Relaxed structures from a DFT study of gaseous H2O; name: water

They can include metastable forms and fragments. An ion may have rearranged or come apart. Learned potentials proposed many of the starting structures.

The cation of OH2 (2 H and 1 O atoms, charge +1, doublet), relaxed in ωB97X-D3(BJ):
3
pbc="F F F"
O 0.014 0.385 0.019
H -0.829 -0.164 0.015
H 0.815 -0.22 -0.034
